Relaxed point defects in LuTaO4 (P2/c)

Each is one defect in a periodic cell, named by the atoms that it adds and removes. Nearby atoms may have rearranged, and its site needn't be the most stable one. Unless it was free, the lattice is the bulk crystal's, which may come from another functional.

One O vacancy (Lu16O63Ta16, charge -2), loosely relaxed in r2SCAN:
95
Lattice="0 10.8571 0 -10.109 5.4286 0.0356 -1.064 5.4286 10.4088" pbc="T T T"
O -1.298 3.063 0.006
O -6.385 13.892 0.036
O -3.68 2.315 0.052
O -3.628 7.708 0.083
O -6.195 8.481 0.07
O -3.855 4.95 0.51
O -3.845 10.375 0.48
O -9 10.385 0.564
O -8.93 15.786 0.56
Lu -5.318 6.685 1.239
Ta -7.766 9.037 1.163
Ta -2.65 3.759 1.299
Lu -10.156 6.678 1.339
Ta -2.644 9.202 1.309
Lu -5.246 12.025 1.291
Lu -10.234 12.067 1.332
Ta -7.706 14.608 1.325
O -6.529 10.379 2.042
O -6.563 4.992 2.142
O -1.47 4.965 2.119
O -1.431 10.399 2.096
O -1.616 2.318 2.591
O -1.589 7.758 2.606
O -9.072 8.44 2.574
O -6.642 13.215 2.639
O -9.016 13.901 2.627
O -6.589 7.851 2.735
O -3.892 8.588 2.691
O -3.934 13.988 2.664
O -4.157 5.923 3.099
O -4.136 11.332 3.086
O -9.191 11.289 3.165
O -9.17 16.704 3.159
Lu -5.521 9.616 3.832
Ta -7.966 7.088 3.898
Ta -2.931 7.078 3.905
Lu -10.499 9.597 3.935
Lu -0.399 9.587 3.898
Ta -7.978 12.494 3.918
Ta -2.937 12.506 3.896
Lu -5.455 15.055 3.908
O -6.795 5.872 4.725
O -1.734 5.871 4.713
O -6.799 11.295 4.737
O -1.739 11.295 4.687
O -9.283 7.8 5.213
O -1.87 8.508 5.217
O -9.277 13.204 5.218
O -4.226 13.192 5.236
O -6.914 13.92 5.23
O -1.865 13.92 5.211
O -4.209 7.744 5.258
O -6.918 8.491 5.255
O -4.411 10.403 5.694
O -9.454 15.824 5.735
O -4.393 15.822 5.713
O -9.464 10.418 5.776
Lu -5.726 6.701 6.513
Ta -8.235 9.217 6.529
Ta -3.214 9.218 6.508
Lu -5.747 12.135 6.54
Lu -0.678 12.095 6.469
Ta -8.232 14.624 6.531
Ta -3.182 14.633 6.511
Lu -10.771 12.139 6.575
O -2.001 4.987 7.306
O -7.066 10.445 7.305
O -2.007 10.423 7.289
O -7.074 15.894 7.299
O -7.195 7.815 7.832
O -2.174 7.778 7.8
O -4.51 8.547 7.846
O -2.125 13.212 7.806
O -9.586 13.918 7.77
O -4.473 13.952 7.837
O -7.181 13.32 7.88
O -9.538 19.408 7.859
O -4.661 11.33 8.309
O -9.713 16.759 8.303
O -4.654 16.756 8.3
O -9.874 11.448 8.517
Ta -3.452 7.08 9.126
Lu -6.024 9.656 9.131
Ta -3.442 12.503 9.126
Lu -6.008 15.029 9.07
Lu -10.976 15.051 9.147
Lu -0.937 15.056 9.111
Ta -8.516 17.943 9.117
Ta -8.607 12.646 9.276
O -2.277 5.871 9.934
O -7.323 11.278 9.881
O -2.268 11.287 9.908
O -7.332 16.71 9.873
O -2.382 13.934 10.405
O -9.816 18.61 10.434

One O vacancy (Lu16O63Ta16, charge -1, atomic moments summing to 0.7 μB), loosely relaxed in r2SCAN:
95
Lattice="0 10.8571 0 -10.109 5.4286 0.0356 -1.064 5.4286 10.4088" pbc="T T T"
O -3.684 2.338 0.024
O -1.295 3.054 0.023
O -3.661 7.747 0.033
O -1.325 8.5 0.007
O -8.751 13.194 0.031
O -6.39 13.91 0.037
O -6.271 8.479 0.053
O -3.848 4.965 0.511
O -8.977 10.369 0.539
O -3.839 10.395 0.487
O -8.915 15.822 0.553
Ta -7.75 9.094 1.227
Ta -2.65 3.762 1.304
Lu -10.206 6.672 1.35
Lu -5.233 6.687 1.281
Ta -2.648 9.205 1.305
Lu -10.238 12.082 1.333
Lu -5.218 12.06 1.301
Ta -7.706 14.625 1.331
O -6.532 4.983 2.14
O -1.468 4.969 2.12
O -6.511 10.373 2.056
O -1.445 10.404 2.107
O -1.62 2.33 2.607
O -1.597 7.769 2.614
O -9.072 8.422 2.558
O -3.938 8.529 2.631
O -6.657 13.205 2.636
O -9.019 13.912 2.628
O -3.956 13.949 2.63
O -6.63 7.81 2.697
O -4.131 5.889 3.108
O -9.178 11.282 3.145
O -4.126 11.303 3.094
O -9.164 16.702 3.152
Ta -7.971 7.072 3.923
Ta -2.924 7.07 3.91
Lu -10.5 9.593 3.939
Lu -5.496 9.598 3.861
Ta -7.984 12.494 3.924
Ta -2.939 12.496 3.904
Lu -10.505 15.017 3.943
Lu -5.446 15.036 3.918
O -6.79 5.865 4.733
O -1.73 5.867 4.718
O -6.797 11.292 4.729
O -1.735 11.297 4.7
O -9.295 7.807 5.208
O -4.227 7.77 5.224
O -6.926 8.492 5.25
O -1.876 8.503 5.221
O -9.286 13.213 5.225
O -4.236 13.206 5.217
O -6.92 13.917 5.239
O -1.872 13.924 5.214
O -4.405 10.413 5.693
O -9.445 15.836 5.741
O -4.385 15.836 5.712
O -9.453 10.424 5.765
Lu -5.718 6.7 6.52
Ta -8.236 9.221 6.533
Ta -3.214 9.222 6.503
Lu -5.74 12.13 6.532
Lu -0.672 12.111 6.483
Ta -8.23 14.635 6.539
Ta -3.179 14.644 6.511
Lu -10.769 12.133 6.571
O -2 4.994 7.315
O -7.064 10.442 7.322
O -2.014 10.432 7.292
O -7.06 15.882 7.313
O -7.195 7.808 7.835
O -2.157 7.797 7.818
O -4.51 8.526 7.823
O -2.128 13.219 7.813
O -9.569 13.933 7.809
O -4.481 13.942 7.817
O -9.544 19.397 7.848
O -7.178 13.296 7.874
O -4.654 11.317 8.307
O -4.644 16.743 8.302
O -9.714 16.755 8.318
O -9.824 11.412 8.473
Ta -3.45 7.075 9.121
Lu -6.009 9.637 9.13
Ta -3.445 12.503 9.114
Lu -11.021 15.049 9.124
Lu -5.99 15.024 9.091
Lu -0.932 15.05 9.113
Ta -8.511 17.941 9.125
Ta -8.559 12.603 9.234
O -2.274 5.868 9.933
O -7.322 11.29 9.921
O -2.271 11.29 9.913
O -7.325 16.718 9.895

One interstitial Lu atom (Lu17O64Ta16, charge +1), loosely relaxed in r2SCAN:
97
Lattice="0 10.8571 0 -10.109 5.4286 0.0356 -1.064 5.4286 10.4088" pbc="T T T"
O -1.34 3.059 0.02
O -6.415 8.515 0.041
O -6.381 13.934 0.033
O -1.332 8.492 0.116
O -3.797 5.04 0.424
O -8.898 10.447 0.521
O -3.816 10.471 0.467
O -8.903 15.862 0.544
Lu -0.14 1.282 1.319
Ta -2.634 3.827 1.274
Lu -5.181 6.71 1.291
Lu -0.134 6.708 1.307
Ta -7.714 9.246 1.324
Ta -2.686 9.256 1.339
Lu -5.186 12.137 1.308
Ta -7.716 14.648 1.326
O -6.528 5.006 2.105
O -1.504 5.042 2.145
O -6.533 10.448 2.129
O -1.528 10.474 2.19
O -3.986 13.926 2.503
O -1.556 2.452 2.646
O -6.64 7.81 2.636
O -9.012 8.519 2.608
O -3.978 8.492 2.597
O -6.68 13.231 2.644
O -9.047 13.937 2.621
O -1.611 7.792 2.654
O -4.107 5.84 3.04
O -4.138 11.241 3.072
O -9.226 11.293 3.134
O -9.18 16.744 3.127
Ta -2.984 12.517 3.795
Lu -0.434 4.141 3.901
Ta -2.907 6.996 3.88
Ta -7.96 7.081 3.891
Lu -5.462 9.587 3.894
Lu -0.433 9.642 3.928
Ta -8.032 12.505 3.902
Lu -5.482 14.984 3.876
O -6.819 5.849 4.706
O -6.865 11.252 4.701
O -1.823 5.764 4.81
O -1.707 11.402 4.835
O -4.434 13.187 5.067
O -4.224 7.717 5.174
O -9.287 7.855 5.159
O -1.826 8.395 5.234
O -9.298 13.217 5.226
O -6.902 8.467 5.26
O -6.976 13.915 5.255
O -2.05 13.927 5.312
O -4.446 5.075 5.597
O -4.325 10.302 5.716
O -9.456 10.414 5.731
O -9.402 15.866 5.712
Lu -5.77 6.686 6.499
Ta -3.192 8.972 6.513
Ta -8.236 9.226 6.509
Lu -3.19 12.019 6.507
Lu -5.997 12.156 6.486
Ta -3.193 14.944 6.509
Lu -10.725 12.112 6.557
Ta -8.256 14.654 6.551
Lu -10.488 17.584 6.571
O -2.061 10.302 7.308
O -7.089 10.438 7.345
O -7.037 15.843 7.328
O -1.939 5.07 7.423
O -4.33 13.932 7.713
O -2.164 7.713 7.847
O -7.193 7.789 7.838
O -4.556 8.397 7.793
O -9.591 13.898 7.803
O -9.514 19.345 7.807
O -7.208 13.279 7.893
O -1.948 13.182 7.957
O -4.673 11.405 8.191
O -4.563 16.622 8.212
O -9.676 11.277 8.353
O -9.629 16.681 8.361
Ta -3.479 6.993 9.143
Lu -5.957 9.635 9.095
Lu -5.95 14.997 9.123
Ta -8.535 12.509 9.165
Ta -3.398 12.517 9.226
Lu -11.034 15.017 9.165
Ta -8.46 17.931 9.159
Lu -11.013 20.411 9.182
O -7.314 11.313 9.929
O -7.268 16.718 9.927
O -2.251 11.237 9.953
O -2.278 16.694 9.981
O -4.773 7.79 10.371
O -9.853 13.238 10.422
O -4.826 13.308 10.376
O -9.812 18.659 10.416

One interstitial Lu atom (Lu17O64Ta16, charge -1), loosely relaxed in r2SCAN:
97
Lattice="0 10.8571 0 -10.109 5.4286 0.0356 -1.064 5.4286 10.4088" pbc="T T T"
O -1.322 3.065 0.017
O -1.327 8.504 0.095
O -3.794 5.045 0.429
O -8.896 10.439 0.537
O -3.823 10.459 0.477
O -8.906 15.852 0.517
Lu -0.138 1.27 1.291
Ta -2.631 3.822 1.266
Lu -5.173 6.698 1.293
Lu -0.134 6.715 1.298
Ta -7.705 9.235 1.314
Ta -2.677 9.248 1.324
Lu -5.17 12.149 1.298
Ta -7.709 14.657 1.315
O -6.517 5 2.109
O -1.483 5.03 2.114
O -6.518 10.44 2.092
O -1.515 10.475 2.154
O -3.977 13.941 2.501
O -1.539 2.438 2.615
O -6.647 7.79 2.605
O -1.613 7.813 2.639
O -8.997 8.531 2.624
O -3.982 8.495 2.578
O -6.689 13.219 2.608
O -9.046 13.958 2.612
O -4.099 5.858 3.049
O -9.234 11.316 3.124
O -4.154 11.269 3.065
O -9.173 16.745 3.105
Ta -2.959 12.518 3.788
Lu -0.436 4.139 3.897
Ta -2.924 7.048 3.901
Ta -7.959 7.076 3.89
Lu -5.465 9.59 3.887
Lu -0.442 9.636 3.92
Ta -8.039 12.526 3.886
Lu -5.431 15.023 3.919
O -1.77 5.819 4.729
O -6.793 5.866 4.704
O -6.89 11.257 4.655
O -1.728 11.302 4.786
O -4.245 7.78 5.144
O -4.353 13.296 5.072
O -9.278 7.817 5.167
O -6.92 8.482 5.228
O -1.845 8.45 5.215
O -9.3 13.219 5.229
O -6.956 13.909 5.23
O -1.914 13.865 5.253
O -4.421 5.064 5.648
O -9.458 10.402 5.724
O -4.529 10.367 5.669
O -9.373 15.86 5.691
Lu -5.958 12.112 6.445
Lu -5.693 6.698 6.488
Lu -0.678 6.688 6.505
Ta -8.242 9.213 6.497
Ta -3.175 9.168 6.497
Lu -3.178 11.96 6.486
Ta -8.234 14.643 6.54
Ta -3.191 14.743 6.498
Lu -10.513 17.537 6.585
O -1.947 5.051 7.343
O -7.108 10.439 7.337
O -1.84 10.372 7.345
O -7.021 15.838 7.31
O -7.164 7.805 7.824
O -4.506 8.474 7.793
O -9.552 13.92 7.818
O -4.453 13.906 7.77
O -9.518 19.338 7.807
O -2.118 7.779 7.852
O -7.201 13.244 7.858
O -2.018 13.28 7.935
O -4.648 11.334 8.211
O -9.69 11.296 8.333
O -4.607 16.694 8.268
O -9.585 16.689 8.38
Ta -3.448 7.057 9.096
Lu -5.938 9.638 9.075
Ta -8.522 12.508 9.141
Lu -5.938 15.005 9.108
Lu -0.944 15.021 9.079
Ta -3.41 12.519 9.209
Lu -11.011 15.018 9.154
Ta -8.439 17.958 9.152
O -2.272 5.858 9.941
O -7.306 11.317 9.925
O -2.226 11.267 9.941
O -7.247 16.747 9.918
O -4.758 7.814 10.363
O -9.83 13.217 10.43
O -4.824 13.292 10.39
O -7.477 13.956 10.414
O -9.789 18.644 10.431
O -7.433 19.39 10.429

One interstitial Lu atom (Lu17O64Ta16, atomic moments summing to 0.9 μB), loosely relaxed in r2SCAN:
97
Lattice="0 10.8571 0 -10.109 5.4286 0.0356 -1.064 5.4286 10.4088" pbc="T T T"
O -1.33 8.506 0.096
O -3.792 5.048 0.419
O -8.897 10.444 0.523
O -3.822 10.466 0.478
O -8.901 15.859 0.524
Lu -0.133 1.276 1.298
Ta -2.63 3.827 1.26
Lu -5.175 6.705 1.289
Ta -7.706 9.244 1.313
Ta -2.677 9.254 1.33
Lu -10.24 12.142 1.33
Lu -5.174 12.146 1.299
Ta -7.708 14.657 1.315
O -6.518 5.006 2.103
O -1.485 5.038 2.113
O -6.519 10.446 2.105
O -1.518 10.479 2.169
O -3.974 13.941 2.499
O -1.54 2.446 2.612
O -6.638 7.802 2.613
O -1.609 7.805 2.636
O -8.996 8.527 2.614
O -3.974 8.5 2.591
O -6.681 13.227 2.618
O -9.04 13.954 2.614
O -4.099 5.852 3.041
O -9.221 11.31 3.12
O -4.145 11.269 3.076
O -9.171 16.747 3.11
Ta -2.958 12.53 3.783
Lu -0.43 4.145 3.889
Ta -2.911 7.026 3.886
Ta -7.952 7.081 3.884
Lu -5.46 9.593 3.888
Lu -0.429 9.641 3.917
Ta -8.028 12.519 3.889
Lu -5.45 15.008 3.897
O -1.779 5.801 4.75
O -6.8 5.86 4.7
O -6.866 11.262 4.675
O -1.709 11.358 4.803
O -4.375 13.256 5.072
O -4.227 7.748 5.16
O -9.273 7.834 5.162
O -1.834 8.429 5.215
O -6.905 8.479 5.237
O -9.296 13.221 5.221
O -6.96 13.913 5.239
O -1.957 13.908 5.25
O -4.433 5.065 5.623
O -4.428 10.337 5.694
O -9.45 10.41 5.721
O -9.385 15.866 5.697
Lu -5.725 6.689 6.492
Ta -3.181 9.061 6.5
Ta -8.234 9.219 6.497
Lu -3.179 11.994 6.493
Lu -10.756 12.112 6.541
Lu -5.973 12.138 6.469
Ta -8.243 14.648 6.539
Ta -3.186 14.827 6.496
Lu -10.5 17.565 6.566
O -1.94 10.337 7.31
O -7.094 10.44 7.336
O -7.03 15.841 7.315
O -1.939 5.059 7.375
O -2.141 7.746 7.839
O -7.177 7.798 7.823
O -4.529 8.438 7.79
O -9.571 13.912 7.805
O -4.406 13.923 7.757
O -9.514 19.343 7.8
O -1.99 13.248 7.929
O -7.207 13.26 7.868
O -4.658 11.369 8.197
O -9.681 11.289 8.336
O -4.597 16.667 8.252
O -9.611 16.692 8.363
Ta -3.46 7.028 9.114
Lu -5.946 9.639 9.08
Ta -8.528 12.51 9.149
Lu -11.021 15.023 9.15
Lu -5.941 15.004 9.113
Ta -8.449 17.948 9.15
Lu -11.031 20.437 9.14
Ta -3.408 12.531 9.21
O -7.308 11.318 9.922
O -2.231 11.266 9.926
O -7.258 16.738 9.919
O -2.272 16.707 9.956
O -4.761 7.805 10.366
O -2.394 8.497 10.412
O -9.84 13.23 10.422
O -4.824 13.301 10.388
O -7.479 13.953 10.423
O -9.798 18.654 10.419
O -7.437 19.382 10.427

One interstitial Ta atom (Lu16O64Ta17, charge +3), loosely relaxed in r2SCAN:
97
Lattice="0 10.8571 0 -10.109 5.4286 0.0356 -1.064 5.4286 10.4088" pbc="T T T"
O -3.757 7.883 0.042
O -1.341 8.584 0.032
O -6.393 13.937 0.041
O -3.732 2.355 0.064
O -6.427 8.504 0.061
O -3.844 5.024 0.44
O -8.892 5.048 0.511
O -8.883 10.477 0.501
O -3.854 10.487 0.54
Ta -2.677 3.836 1.286
Lu -10.208 6.708 1.33
Lu -5.2 6.733 1.268
Ta -7.705 9.276 1.323
Lu -10.227 12.148 1.287
Lu -5.212 12.145 1.346
Ta -7.72 14.679 1.302
Ta -2.678 9.283 1.35
O -1.477 5.034 2.078
O -6.569 5.071 2.097
O -6.539 10.479 2.159
O -1.575 10.518 2.286
O -1.558 2.376 2.548
O -1.583 7.795 2.557
O -9.008 8.506 2.567
O -9.031 13.949 2.591
O -6.616 7.854 2.652
O -3.922 8.565 2.681
O -6.652 13.305 2.66
O -3.934 13.972 2.683
O -4.111 5.868 3.022
O -9.167 11.321 3.077
O -9.183 16.751 3.129
O -4.16 11.364 3.181
Ta -2.856 7 3.809
Ta -2.841 12.535 3.796
Lu -5.53 15.094 3.833
Ta -7.948 7.098 3.874
Lu -10.482 9.636 3.885
Lu -5.471 9.613 3.898
Ta -7.987 12.514 3.883
Lu -10.479 15.01 3.924
O -1.709 5.847 4.708
O -6.826 11.277 4.718
O -6.839 16.708 4.724
O -1.835 11.437 5.01
O -2.037 14.088 5.005
O -9.279 7.879 5.123
O -4.207 7.569 5.214
O -1.828 8.408 5.163
O -9.264 13.234 5.187
O -6.888 8.466 5.261
O -6.9 13.901 5.286
O -4.109 12.899 5.48
O -4.464 15.773 5.645
O -9.402 10.435 5.696
O -9.428 15.857 5.691
O -4.302 10.185 5.784
Lu -5.802 6.607 6.544
Ta -3.232 8.715 6.478
Ta -8.224 9.223 6.5
Lu -10.699 12.078 6.517
Lu -6.061 12.161 6.53
Ta -8.268 14.653 6.538
Ta -3.168 14.754 6.465
Lu -10.448 17.625 6.531
Ta -3.217 11.637 6.777
O -1.941 4.975 7.323
O -2.097 10.171 7.308
O -7.091 10.431 7.364
O -7.087 15.84 7.362
O -2.029 13.122 7.633
O -2.2 7.608 7.797
O -7.221 7.777 7.838
O -4.58 8.374 7.849
O -9.609 13.902 7.775
O -9.542 19.354 7.775
O -7.236 13.286 7.906
O -4.365 14.01 7.862
O -4.675 11.378 8.181
O -9.687 11.289 8.328
O -9.67 16.705 8.331
O -4.655 16.668 8.309
Lu -5.999 9.608 9.125
Ta -3.525 7.004 9.196
Ta -8.557 12.518 9.164
Ta -3.401 12.646 9.191
Lu -11.015 15.02 9.195
Lu -5.972 15.021 9.164
Ta -8.489 17.926 9.158
Lu -10.994 20.489 9.156
O -2.226 11.344 9.846
O -7.333 11.318 9.919
O -7.317 16.726 9.969
O -2.28 16.713 9.984
O -2.469 8.553 10.364
O -9.881 13.284 10.392
O -9.836 18.712 10.38

One interstitial Ta atom (Lu16O64Ta17, charge +1), loosely relaxed in r2SCAN:
97
Lattice="0 10.8571 0 -10.109 5.4286 0.0356 -1.064 5.4286 10.4088" pbc="T T T"
O -6.415 8.499 0.038
O -6.369 13.919 0.045
O -1.329 8.528 0.08
O -8.893 5.008 0.521
O -3.818 5.036 0.467
O -8.886 10.441 0.534
O -3.833 10.459 0.493
Ta -2.636 3.824 1.272
Lu -10.224 6.689 1.33
Lu -5.175 6.716 1.305
Ta -7.707 9.233 1.326
Ta -2.67 9.269 1.338
Lu -5.193 12.131 1.296
Lu -10.228 12.154 1.335
Ta -7.7 14.662 1.314
O -6.524 5.019 2.118
O -1.471 5.022 2.103
O -6.521 10.444 2.112
O -1.547 10.496 2.243
O -1.574 2.382 2.553
O -6.65 7.804 2.64
O -1.598 7.829 2.63
O -9.014 8.508 2.613
O -3.973 8.521 2.595
O -6.663 13.253 2.641
O -9.034 13.961 2.607
O -3.96 13.96 2.577
O -4.11 5.884 3.091
O -9.191 11.331 3.102
O -4.121 11.3 3.072
O -9.194 16.741 3.139
Ta -2.918 12.539 3.768
Ta -7.971 7.081 3.912
Ta -2.918 7.084 3.904
Lu -10.487 9.646 3.91
Lu -5.485 9.592 3.886
Ta -8.009 12.536 3.896
Lu -10.503 15.01 3.943
Lu -5.466 15.05 3.9
O -6.806 5.856 4.722
O -1.713 5.918 4.714
O -6.882 11.257 4.673
O -1.903 11.462 4.995
O -1.957 14.083 5.05
O -9.304 7.821 5.187
O -4.246 7.753 5.205
O -6.935 8.485 5.235
O -1.901 8.548 5.209
O -4.242 13.09 5.161
O -9.315 13.247 5.198
O -6.94 13.893 5.264
O -9.434 10.425 5.733
O -4.508 10.376 5.688
O -4.415 15.81 5.683
O -9.429 15.859 5.71
Lu -5.71 6.638 6.525
Ta -3.247 9.114 6.537
Ta -8.246 9.207 6.513
Lu -6.001 12.105 6.482
Ta -8.267 14.644 6.545
Ta -3.136 14.67 6.462
Lu -10.774 12.12 6.555
Lu -10.537 17.559 6.616
Ta -3.294 11.837 6.708
O -1.967 5.011 7.329
O -1.944 10.368 7.349
O -7.043 15.815 7.33
O -7.098 10.411 7.374
O -4.453 13.69 7.649
O -2.181 7.739 7.824
O -7.198 7.762 7.825
O -4.569 8.395 7.801
O -2.024 13.244 7.845
O -9.59 13.902 7.802
O -9.536 19.329 7.812
O -7.233 13.242 7.884
O -4.573 11.21 8.267
O -9.703 11.285 8.341
O -4.604 16.618 8.295
O -9.615 16.676 8.37
Ta -3.473 7.017 9.124
Lu -5.958 9.598 9.121
Lu -5.959 14.975 9.123
Lu -11.029 20.462 9.135
Ta -8.533 12.489 9.163
Ta -3.382 12.526 9.226
Lu -11.011 15.008 9.182
Ta -8.456 17.928 9.16
O -7.319 11.298 9.942
O -2.197 11.279 9.942
O -7.271 16.706 9.927
O -2.273 16.704 9.963
O -4.772 7.796 10.391
O -2.416 8.504 10.398
O -9.849 13.237 10.421
O -4.825 13.301 10.378
O -9.801 18.665 10.419

One interstitial Ta atom (Lu16O64Ta17, charge -1), loosely relaxed in r2SCAN:
97
Lattice="0 10.8571 0 -10.109 5.4286 0.0356 -1.064 5.4286 10.4088" pbc="T T T"
O -3.697 2.356 0.049
O -1.343 3.068 0.015
O -8.773 7.785 0.031
O -3.725 7.804 0.02
O -6.42 8.518 0.023
O -6.382 13.974 0.03
O -8.901 5.003 0.511
O -3.837 4.987 0.483
O -8.896 10.434 0.54
O -3.843 10.437 0.545
Lu -0.168 6.705 1.235
Lu -0.173 1.26 1.303
Ta -2.662 3.763 1.322
Lu -5.146 6.687 1.31
Ta -7.714 9.224 1.325
Ta -2.659 9.192 1.293
Ta -7.715 14.663 1.326
Lu -5.151 12.132 1.379
O -6.528 5.002 2.14
O -1.475 5.008 2.065
O -6.53 10.434 2.109
O -1.487 10.418 2.133
O -1.592 2.374 2.594
O -6.656 7.783 2.619
O -1.624 7.784 2.564
O -9.007 8.52 2.628
O -3.978 8.495 2.599
O -6.693 13.227 2.63
O -4.004 13.948 2.627
O -9.047 13.976 2.623
O -4.112 5.855 3.102
O -9.237 11.333 3.077
O -9.181 16.748 3.113
O -4.162 11.301 3.168
Lu -0.428 4.185 3.85
Ta -7.972 7.077 3.905
Ta -2.919 7.077 3.893
Lu -5.485 9.572 3.867
Lu -0.427 9.641 3.908
Ta -8.058 12.523 3.884
Lu -5.465 15.04 3.941
Ta -2.985 12.558 3.957
O -6.799 5.868 4.726
O -1.695 5.916 4.68
O -6.934 11.239 4.667
O -1.701 11.338 4.874
O -2.04 14.138 5.023
O -4.244 7.727 5.196
O -9.31 7.805 5.181
O -6.942 8.475 5.234
O -1.87 8.501 5.157
O -9.31 13.205 5.233
O -6.967 13.902 5.236
O -4.399 13.183 5.345
O -4.56 10.303 5.643
O -9.47 10.396 5.72
O -9.354 15.834 5.686
O -4.418 15.861 5.72
Lu -5.991 12.061 6.45
Lu -5.712 6.682 6.523
Lu -0.672 6.682 6.501
Ta -3.192 9.108 6.512
Ta -8.267 9.201 6.502
Ta -3.191 11.64 6.51
Ta -3.192 14.672 6.51
Ta -8.225 14.628 6.558
Lu -10.501 17.491 6.607
O -1.966 5.003 7.303
O -7.024 15.824 7.339
O -1.827 10.302 7.382
O -7.141 10.408 7.373
O -1.982 13.184 7.677
O -2.143 7.725 7.825
O -7.183 7.777 7.828
O -9.551 13.907 7.828
O -9.523 19.332 7.824
O -4.513 8.503 7.868
O -7.185 13.231 7.873
O -4.343 14.138 7.998
O -4.683 11.34 8.153
O -9.696 11.298 8.334
O -4.689 16.773 8.343
O -9.561 16.67 8.392
Ta -3.466 7.076 9.13
Lu -5.959 9.64 9.115
Ta -3.396 12.56 9.063
Lu -11.029 20.471 9.119
Ta -8.522 12.506 9.153
Lu -11.009 15.003 9.193
Lu -5.956 15.041 9.173
Ta -8.435 17.952 9.176
O -2.271 5.857 9.922
O -7.313 11.319 9.946
O -2.22 11.305 9.857
O -7.256 16.76 9.982
O -2.381 13.952 10.397
O -9.801 18.657 10.429

One interstitial Ta atom (Lu16O64Ta17, atomic moments summing to 0.8 μB), loosely relaxed in r2SCAN:
97
Lattice="0 10.8571 0 -10.109 5.4286 0.0356 -1.064 5.4286 10.4088" pbc="T T T"
O -3.705 2.364 0.024
O -1.346 3.074 0.013
O -6.414 8.51 0.03
O -6.379 13.962 0.036
O -8.898 5.009 0.518
O -3.822 5.005 0.454
O -8.897 10.435 0.543
O -3.84 10.439 0.531
Lu -0.156 1.263 1.307
Ta -2.659 3.785 1.302
Lu -5.162 6.694 1.307
Lu -0.146 6.703 1.266
Ta -7.713 9.224 1.327
Ta -2.662 9.213 1.311
Lu -5.171 12.132 1.35
Ta -7.716 14.661 1.326
O -6.531 5.008 2.131
O -1.477 5.007 2.081
O -6.532 10.437 2.112
O -1.5 10.432 2.163
O -1.595 2.374 2.597
O -6.656 7.791 2.627
O -1.623 7.786 2.579
O -9.014 8.511 2.623
O -3.98 8.499 2.597
O -6.69 13.234 2.634
O -3.997 13.948 2.609
O -9.051 13.964 2.618
O -4.109 5.852 3.082
O -9.227 11.322 3.095
O -4.154 11.296 3.138
O -9.185 16.741 3.124
Lu -0.428 4.175 3.869
Ta -7.974 7.078 3.907
Ta -2.922 7.063 3.891
Lu -5.49 9.569 3.869
Lu -0.415 9.624 3.914
Ta -8.047 12.52 3.89
Ta -2.986 12.554 3.892
Lu -5.477 15.049 3.925
O -6.801 5.867 4.725
O -1.713 5.894 4.697
O -6.915 11.245 4.676
O -1.742 11.366 4.899
O -2.017 14.072 5.078
O -4.241 7.726 5.191
O -9.307 7.814 5.182
O -6.939 8.478 5.239
O -1.869 8.497 5.174
O -9.307 13.217 5.227
O -6.956 13.901 5.247
O -4.36 13.169 5.304
O -4.52 10.316 5.637
O -9.462 10.404 5.724
O -9.371 15.843 5.695
O -4.417 15.863 5.697
Lu -5.715 6.684 6.523
Lu -0.667 6.683 6.503
Ta -3.192 9.099 6.511
Ta -8.259 9.209 6.506
Ta -3.192 11.687 6.515
Lu -5.989 12.088 6.454
Ta -3.193 14.698 6.51
Ta -8.233 14.636 6.556
Lu -10.496 17.513 6.613
O -1.968 5.005 7.324
O -7.031 15.831 7.338
O -1.861 10.314 7.385
O -7.12 10.415 7.366
O -2.019 13.175 7.718
O -2.148 7.724 7.826
O -7.185 7.787 7.836
O -4.522 8.486 7.839
O -9.556 13.907 7.824
O -9.534 19.329 7.816
O -7.192 13.238 7.875
O -4.378 14.057 7.93
O -4.638 11.355 8.132
O -9.693 11.294 8.334
O -4.665 16.741 8.324
O -9.577 16.673 8.392
Ta -3.464 7.062 9.129
Lu -5.965 9.62 9.109
Ta -3.393 12.555 9.127
Lu -11.019 20.476 9.132
Ta -8.521 12.504 9.154
Lu -11.003 14.999 9.193
Lu -5.955 15.029 9.157
Ta -8.444 17.949 9.174
O -2.272 5.857 9.941
O -7.308 11.313 9.935
O -2.224 11.301 9.885
O -7.263 16.748 9.966
O -9.839 13.221 10.433
O -4.79 13.237 10.42
O -2.392 13.954 10.41
O -9.805 18.664 10.426
